Relaxed crystal structures

MgThN2 (P3m1), relaxed in r2SCAN+rVV10:
{"group": "P3m1", "cell": {"a": 3.66, "c": 5.567}, "sites": [["Th", "1a", 0, 0, 0], ["N", "1b", "1/3", "2/3", 0.1807], ["N", "1c", "2/3", "1/3", 0.7306], ["Mg", "1b", "1/3", "2/3", 0.5436]]}

BeThN2 (I-42d), relaxed in r2SCAN+rVV10:
{"group": "I-42d", "cell": {"a": 5.404, "c": 6.518}, "sites": [["Be", "4a", 0, 0, 0], ["Th", "4b", 0, 0, 0.5], ["N", "8d", 0.1704, 0.25, 0.125]]}

Li2ThN2 (P-3), relaxed in r2SCAN+rVV10:
{"group": "P-3", "cell": {"a": 6.393, "c": 5.485}, "sites": [["Th", "1a", 0, 0, 0], ["Th", "2d", "1/3", "2/3", 0.0274], ["N", "6g", 0.342, 0.0118, 0.2286], ["Li", "6g", 0.3114, 0.9456, 0.589]]}

ThNI (Pmmn), no spin, relaxed in r2SCAN+rVV10:
{"group": "Pmmn", "origin": 2, "cell": {"a": 4.297, "b": 4.142, "c": 10.138}, "sites": [["Th", "2b", 0.25, 0.75, 0.1073], ["N", "2a", 0.25, 0.25, 0.9869], ["I", "2a", 0.25, 0.25, 0.3511]]}
